Relaxed structures from a DFT study of the fcc Rh(111) / CsCl-type RuAl(110) junction

They can include metastable forms and reference structures, such as a clean host or a free molecule. Learned potentials proposed many of the starting structures, and made any amorphous part.

The stack (25 Al, 50 Rh and 25 Ru atoms), relaxed in r2SCAN under constraints:
100
Lattice="5.2708 0 0 -1.533 11.9076 0 0 0 33" pbc="T T F"
Rh 0.016 1.699 6.5
Rh 2.652 1.699 6.5
Rh 1.291 4.081 6.5
Rh 3.927 4.081 6.5
Rh -0.07 6.462 6.5
Rh 2.566 6.462 6.5
Rh 1.205 8.844 6.5
Rh 3.84 8.844 6.5
Rh -0.156 11.225 6.5
Rh 2.48 11.225 6.5
Rh 1.339 0.883 8.692
Rh 3.975 0.883 8.692
Rh -0.021 3.265 8.692
Rh 2.614 3.265 8.692
Rh 1.253 5.646 8.692
Rh 3.889 5.646 8.692
Rh -0.107 8.028 8.692
Rh 2.528 8.028 8.692
Rh 1.167 10.409 8.692
Rh 3.803 10.409 8.692
Rh 0.015 0.07 10.848
Rh 2.651 0.073 10.846
Rh -0.133 9.588 10.84
Rh 2.498 9.584 10.842
Rh 1.289 2.453 10.868
Rh 3.919 2.452 10.866
Rh -0.063 4.823 10.871
Rh 2.579 4.828 10.876
Rh 1.228 7.194 10.854
Rh 3.867 7.2 10.859
Rh -0.038 1.636 13.049
Rh 1.209 8.757 13.036
Rh 3.84 8.765 13.01
Rh -0.193 11.162 13.006
Rh 2.441 11.153 13.024
Rh 2.6 1.643 13.073
Rh 1.264 4.014 13.084
Rh 3.896 4.011 13.102
Rh -0.072 6.384 13.08
Rh 2.569 6.388 13.067
Rh 1.248 0.804 15.241
Rh -0.081 8.014 15.222
Rh 1.121 10.364 15.173
Rh 3.767 10.38 15.171
Rh 3.861 0.774 15.284
Rh -0.117 3.161 15.267
Rh 1.264 5.653 15.266
Rh 2.568 8.048 15.275
Rh 2.527 3.208 15.39
Rh 3.899 5.614 15.374
Ru 0.601 4.398 17.425
Ru 2.355 6.725 17.448
Ru -1.137 9.11 17.4
Ru 0.833 11.609 17.413
Al 1.475 2.046 17.483
Ru 4.125 2.078 17.453
Al 3.24 4.401 17.518
Al -0.262 6.754 17.47
Al 1.51 9.144 17.451
Al 3.454 11.569 17.459
Ru 0.553 0.836 19.544
Ru 0.66 7.971 19.537
Al -0.164 10.355 19.538
Ru 2.473 10.357 19.527
Al 3.195 0.834 19.599
Al -0.283 3.222 19.625
Ru 2.346 3.211 19.567
Al 1.494 5.586 19.622
Ru 4.137 5.597 19.563
Al 3.289 7.975 19.59
Al 1.446 2.019 21.678
Ru 4.079 2.016 21.688
Ru 0.608 4.403 21.695
Al 3.243 4.403 21.68
Al -0.23 6.787 21.675
Ru 2.408 6.79 21.685
Ru -1.058 9.173 21.671
Al 1.575 9.165 21.66
Ru 0.739 11.538 21.673
Al 3.377 11.546 21.662
Ru 0.54 0.831 23.775
Al 3.175 0.831 23.775
Al -0.294 3.212 23.775
Ru 2.342 3.212 23.775
Al 1.508 5.594 23.775
Ru 4.143 5.594 23.775
Ru 0.674 7.975 23.775
Al 3.31 7.975 23.775
Al -0.159 10.357 23.775
Ru 2.476 10.357 23.775
Al 1.441 2.022 25.885
Ru 4.076 2.022 25.885
Ru 0.607 4.403 25.885
Al 3.243 4.403 25.885
Al -0.227 6.785 25.885
Ru 2.409 6.785 25.885
Ru -1.06 9.166 25.885
Al 1.575 9.166 25.885
Ru 0.742 11.548 25.885
Al 3.377 11.548 25.885

The stack (25 Al, 50 Rh and 25 Ru atoms), relaxed in r2SCAN under constraints:
100
Lattice="5.2708 0 0 -1.533 11.9076 0 0 0 33" pbc="T T F"
Rh 0.016 1.699 6.5
Rh 2.652 1.699 6.5
Rh 1.291 4.081 6.5
Rh 3.927 4.081 6.5
Rh -0.07 6.462 6.5
Rh 2.566 6.462 6.5
Rh 1.205 8.844 6.5
Rh 3.84 8.844 6.5
Rh -0.156 11.225 6.5
Rh 2.48 11.225 6.5
Rh 1.339 0.883 8.692
Rh 3.975 0.883 8.692
Rh -0.021 3.265 8.692
Rh 2.614 3.265 8.692
Rh 1.253 5.646 8.692
Rh 3.889 5.646 8.692
Rh -0.107 8.028 8.692
Rh 2.528 8.028 8.692
Rh 1.167 10.409 8.692
Rh 3.803 10.409 8.692
Rh -0.054 4.843 10.836
Rh 2.581 4.828 10.837
Rh 1.21 7.231 10.847
Rh 3.844 7.22 10.844
Rh 0.028 0.069 10.878
Rh 2.664 0.064 10.859
Rh 1.308 2.438 10.855
Rh 3.945 2.45 10.853
Rh -0.151 9.596 10.859
Rh 2.485 9.609 10.875
Rh 1.297 4.001 13.002
Rh 3.933 4.011 13.024
Rh -0.121 6.422 13.031
Rh 2.515 6.399 13.005
Rh 0.041 1.611 13.08
Rh 2.675 1.618 13.051
Rh 1.164 8.793 13.078
Rh 3.787 8.774 13.07
Rh -0.17 11.152 13.087
Rh 2.475 11.155 13.106
Rh -0.016 4.804 15.175
Rh 2.611 4.775 15.175
Rh 1.171 7.153 15.225
Rh 2.755 0.093 15.277
Rh 1.399 2.445 15.262
Rh 4.053 2.486 15.297
Rh 3.793 7.108 15.291
Rh -0.171 9.506 15.277
Rh 0.115 0.041 15.414
Rh 2.466 9.546 15.391
Ru 0.259 3.559 17.417
Ru 2.226 6.056 17.397
Ru 0.482 10.771 17.43
Al 1.143 1.215 17.495
Ru 3.765 1.183 17.458
Al 2.909 3.6 17.466
Al -0.42 6.023 17.456
Al 1.346 8.413 17.476
Ru 4.001 8.443 17.454
Al 3.112 10.766 17.529
Al 1.255 4.814 19.546
Ru 3.888 4.813 19.532
Ru 0.43 7.198 19.543
Ru 0.274 0.049 19.576
Al 2.903 0.039 19.635
Ru 2.07 2.426 19.551
Al 4.7 2.428 19.608
Al 3.07 7.192 19.596
Al -0.408 9.582 19.63
Ru 2.22 9.57 19.571
Al 1.175 1.245 21.688
Ru 3.813 1.248 21.698
Ru 0.35 3.634 21.683
Al 2.983 3.625 21.671
Al -0.487 6.006 21.67
Ru 2.146 5.999 21.68
Al 1.318 8.384 21.686
Ru 3.951 8.381 21.694
Ru 0.48 10.768 21.704
Al 3.115 10.768 21.69
Ru 0.28 0.053 23.786
Al 2.915 0.053 23.786
Ru 2.081 2.435 23.786
Al 4.717 2.435 23.786
Al 1.248 4.816 23.786
Ru 3.883 4.816 23.786
Ru 0.414 7.198 23.786
Al 3.049 7.198 23.786
Al -0.42 9.579 23.786
Ru 2.216 9.579 23.786
Al 1.181 1.244 25.896
Ru 3.816 1.244 25.896
Ru 0.347 3.626 25.896
Al 2.982 3.626 25.896
Al -0.487 6.007 25.896
Ru 2.149 6.007 25.896
Al 1.315 8.389 25.896
Ru 3.95 8.389 25.896
Ru 0.481 10.77 25.896
Al 3.117 10.77 25.896

The stack (25 Al, 50 Rh and 25 Ru atoms), relaxed in r2SCAN under constraints:
100
Lattice="5.2708 0 0 -1.533 11.9076 0 0 0 33" pbc="T T F"
Rh 0.016 1.699 6.5
Rh 2.652 1.699 6.5
Rh 1.291 4.081 6.5
Rh 3.927 4.081 6.5
Rh -0.07 6.462 6.5
Rh 2.566 6.462 6.5
Rh 1.205 8.844 6.5
Rh 3.84 8.844 6.5
Rh -0.156 11.225 6.5
Rh 2.48 11.225 6.5
Rh 1.339 0.883 8.692
Rh 3.975 0.883 8.692
Rh -0.021 3.265 8.692
Rh 2.614 3.265 8.692
Rh 1.253 5.646 8.692
Rh 3.889 5.646 8.692
Rh -0.107 8.028 8.692
Rh 2.528 8.028 8.692
Rh 1.167 10.409 8.692
Rh 3.803 10.409 8.692
Rh -0.048 4.818 10.843
Rh 2.591 4.822 10.842
Rh 1.206 7.212 10.846
Rh 3.844 7.216 10.844
Rh 0.027 0.065 10.876
Rh 2.655 0.061 10.872
Rh 1.317 2.438 10.863
Rh 3.947 2.431 10.857
Rh -0.164 9.597 10.864
Rh 2.475 9.597 10.865
Rh 1.294 4 13.02
Rh 3.932 3.992 13.041
Rh -0.099 6.386 13.025
Rh 2.535 6.393 13
Rh 1.147 8.78 13.044
Rh 0.017 1.624 13.073
Rh 2.646 1.622 13.088
Rh 3.786 8.786 13.064
Rh -0.192 11.156 13.1
Rh 2.447 11.158 13.082
Rh 1.233 5.621 15.183
Rh 3.857 5.605 15.167
Rh 2.442 7.954 15.213
Rh 3.97 0.871 15.263
Rh 0.022 3.286 15.275
Rh 2.645 3.251 15.256
Rh -0.216 7.922 15.284
Rh 1.06 10.294 15.273
Rh 1.337 0.844 15.389
Rh 3.706 10.344 15.376
Ru 4.986 1.976 17.446
Ru 1.489 4.347 17.415
Ru 3.452 6.842 17.405
Ru 1.704 11.56 17.429
Al 2.369 2 17.485
Al 4.138 4.383 17.452
Al 0.802 6.807 17.465
Ru -0.04 9.236 17.458
Al 2.581 9.199 17.474
Al -0.932 11.558 17.52
Ru 3.29 3.216 19.544
Ru -0.163 5.598 19.531
Al 2.471 5.602 19.542
Ru 1.649 7.988 19.543
Ru 1.495 0.84 19.57
Al 4.125 0.831 19.626
Al 0.647 3.215 19.601
Al -0.982 7.982 19.591
Al 0.816 10.375 19.628
Ru 3.443 10.362 19.567
Ru -0.233 2.031 21.691
Al 2.401 2.029 21.68
Ru 1.574 4.417 21.676
Al 4.206 4.407 21.666
Al 0.739 6.79 21.665
Ru 3.372 6.783 21.676
Ru -0.095 9.164 21.689
Al 2.543 9.169 21.68
Al -0.929 11.552 21.684
Ru 1.706 11.553 21.698
Ru 1.503 0.837 23.779
Al 4.138 0.837 23.779
Al 0.669 3.218 23.779
Ru 3.304 3.218 23.779
Ru -0.165 5.6 23.779
Al 2.471 5.6 23.779
Al -0.998 7.981 23.779
Ru 1.637 7.981 23.779
Al 0.803 10.363 23.779
Ru 3.439 10.363 23.779
Ru -0.232 2.027 25.889
Al 2.403 2.027 25.889
Ru 1.57 4.409 25.889
Al 4.205 4.409 25.889
Al 0.736 6.791 25.889
Ru 3.372 6.791 25.889
Ru -0.098 9.172 25.889
Al 2.538 9.172 25.889
Al -0.931 11.554 25.889
Ru 1.704 11.554 25.889

One of the parted halves (50 Rh atoms), relaxed in r2SCAN with the first 20 atoms held:
50
Lattice="5.2708 0 0 -1.533 11.9076 0 0 0 33" pbc="T T F"
Rh 0.016 1.699 6.5
Rh 2.652 1.699 6.5
Rh 1.291 4.081 6.5
Rh 3.927 4.081 6.5
Rh -0.07 6.462 6.5
Rh 2.566 6.462 6.5
Rh 1.205 8.844 6.5
Rh 3.84 8.844 6.5
Rh -0.156 11.225 6.5
Rh 2.48 11.225 6.5
Rh 1.339 0.883 8.692
Rh 3.975 0.883 8.692
Rh -0.021 3.265 8.692
Rh 2.614 3.265 8.692
Rh 1.253 5.646 8.692
Rh 3.889 5.646 8.692
Rh -0.107 8.028 8.692
Rh 2.528 8.028 8.692
Rh 1.167 10.409 8.692
Rh 3.803 10.409 8.692
Rh 0.026 0.066 10.873
Rh 2.661 0.066 10.873
Rh 1.301 2.447 10.873
Rh 3.936 2.448 10.873
Rh -0.059 4.829 10.873
Rh 2.576 4.829 10.873
Rh 1.215 7.21 10.873
Rh 3.851 7.211 10.873
Rh -0.145 9.592 10.873
Rh 2.49 9.593 10.873
Rh -0.011 1.632 13.061
Rh 2.625 1.631 13.059
Rh 1.264 4.012 13.059
Rh 3.899 4.013 13.059
Rh -0.096 6.395 13.059
Rh 2.539 6.395 13.06
Rh 1.178 8.776 13.059
Rh 3.813 8.777 13.061
Rh -0.183 11.158 13.059
Rh 2.452 11.158 13.06
Rh 1.312 0.816 15.209
Rh 3.947 0.816 15.209
Rh -0.049 3.199 15.209
Rh 2.587 3.197 15.208
Rh 1.225 5.581 15.209
Rh 3.861 5.577 15.208
Rh -0.136 7.961 15.208
Rh 2.5 7.959 15.208
Rh 1.139 10.343 15.208
Rh 3.774 10.342 15.208

One of the parted halves (25 Al and 25 Ru atoms), relaxed in r2SCAN with the first 20 atoms held:
50
Lattice="5.2708 0 0 -1.533 11.9076 0 0 0 33" pbc="T T F"
Ru 0.54 0.831 23.775
Al 3.175 0.831 23.775
Al -0.294 3.212 23.775
Ru 2.342 3.212 23.775
Al 1.508 5.594 23.775
Ru 4.143 5.594 23.775
Ru 0.674 7.975 23.775
Al 3.31 7.975 23.775
Al -0.159 10.357 23.775
Ru 2.476 10.357 23.775
Al 1.441 2.022 25.885
Ru 4.076 2.022 25.885
Ru 0.607 4.403 25.885
Al 3.243 4.403 25.885
Al -0.227 6.785 25.885
Ru 2.409 6.785 25.885
Ru -1.06 9.166 25.885
Al 1.575 9.166 25.885
Ru 0.742 11.548 25.885
Al 3.377 11.548 25.885
Al 1.44 2.021 17.504
Ru 4.076 2.02 17.478
Ru 0.609 4.403 17.477
Al 3.245 4.402 17.503
Al -0.227 6.784 17.504
Ru 2.408 6.783 17.478
Ru -1.061 9.165 17.477
Al 1.574 9.165 17.503
Ru 0.744 11.548 17.477
Al 3.379 11.547 17.503
Ru 0.54 0.831 19.59
Al 3.175 0.83 19.569
Al -0.293 3.212 19.569
Ru 2.342 3.212 19.589
Al 1.508 5.593 19.569
Ru 4.144 5.593 19.59
Ru 0.675 7.975 19.59
Al 3.31 7.975 19.569
Al -0.159 10.356 19.568
Ru 2.477 10.356 19.589
Al 1.441 2.021 21.683
Ru 4.076 2.021 21.675
Ru 0.607 4.403 21.675
Al 3.243 4.403 21.682
Al -0.226 6.784 21.682
Ru 2.41 6.784 21.675
Ru -1.06 9.166 21.675
Al 1.575 9.166 21.682
Ru 0.742 11.547 21.675
Al 3.377 11.547 21.682
